Relaxed structures: P6222 NbSi2(0001) on P63/mmc Ru(0001)

1 cell of NbSi2(0001) on 3 of Ru(0001), with [2-1-10] along [1-100]; the film is strained by −2.3% and −2.3% in the plane and +1.1% along its normal. The learned potential PET-MAD placed the film on the substrate, for up to three pairs of terminations. DFT then relaxed up to 6 Å on each side of the interface, with the rest of the substrate held and the rest of the film rigid, and the same atoms of each slab alone.

The interface (6 Nb, 18 Ru and 12 Si atoms), relaxed in r2SCAN+rVV10:
36
Lattice="0 4.6751 0 -4.0487 -2.3375 0 0 0 38.4" pbc="T T F"
Ru -4.048 -0.78 7.311
Ru -2.698 1.557 7.311
Ru -1.349 3.895 7.311
Ru -2.699 -1.558 9.363
Ru -1.349 0.78 9.363
Ru 0 3.117 9.363
Ru -2.7 1.557 11.515
Ru -0.001 1.557 11.515
Ru -1.35 3.895 11.515
Ru -2.702 -1.556 13.638
Ru -1.353 0.783 13.64
Ru -0.004 3.118 13.676
Ru -2.701 1.562 15.768
Ru -0.01 1.551 15.764
Ru -1.351 3.887 15.755
Ru -1.311 0.771 17.819
Ru -2.668 3.13 17.825
Ru -4.025 0.772 18.155
Si -3.294 -0.439 20.048
Si -0.741 -0.367 20.038
Nb -2.015 1.932 20.132
Si -2.678 0.716 22.311
Nb 0 0.772 22.304
Si -1.367 3.163 22.311
Si -2.671 -1.527 24.523
Si -1.373 0.728 24.524
Nb -4.046 0.769 24.532
Si -3.313 -0.391 26.742
Si -0.727 -0.406 26.747
Nb -2.021 1.938 26.744
Nb -4.045 -1.565 28.929
Si -2.669 0.719 28.95
Si -1.371 3.161 28.951
Nb -4.042 0.773 31.111
Si -1.386 0.783 31.163
Si -2.655 3.104 31.158

The strained slab of P6222 NbSi2(0001) alone (6 Nb and 12 Si atoms), relaxed in r2SCAN+rVV10:
18
Lattice="0 4.6751 0 -4.0487 -2.3375 0 0 0 25.6" pbc="T T F"
Si -3.408 -0.439 7.232
Si -0.636 -0.363 7.233
Nb -2.022 1.937 7.307
Nb -4.047 -1.569 9.519
Si -2.657 0.723 9.451
Si -1.387 3.152 9.451
Si -2.66 -1.526 11.696
Si -1.383 0.726 11.697
Nb -4.046 0.769 11.682
Si -3.313 -0.391 13.898
Si -0.728 -0.407 13.903
Nb -2.022 1.938 13.9
Nb -4.045 -1.565 16.085
Si -2.67 0.719 16.106
Si -1.371 3.161 16.107
Nb -4.042 0.773 18.267
Si -1.386 0.783 18.319
Si -2.656 3.104 18.314
